Relaxed crystal structures

CuGaO3 (R-3), relaxed in r2SCAN:
{"group": "R-3", "cell": {"a": 4.977, "c": 13.407}, "sites": [["Cu", "6c", 0, 0, 0.3484], ["Ga", "6c", 0, 0, 0.1434], ["O", "18f", 0.302, -0.0016, 0.2491]]}

CuScO3 (R-3), relaxed in r2SCAN:
{"group": "R-3", "cell": {"a": 5.162, "c": 13.755}, "sites": [["Sc", "6c", 0, 0, 0.3605], ["Cu", "6c", 0, 0, 0.1547], ["O", "18f", 0.3079, 0.0155, 0.2475]]}

Cu2MgO4 (P2/m), relaxed in r2SCAN:
{"group": "P2/m", "cell": {"a": 4.921, "b": 2.938, "c": 5.088, "beta": 108.08}, "sites": [["Cu", "1a", 0, 0, 0], ["Cu", "1e", 0.5, 0.5, 0], ["Mg", "1f", 0, 0.5, 0.5], ["O", "2m", 0.2493, 0, 0.7653], ["O", "2n", 0.7729, 0.5, 0.7863]]}
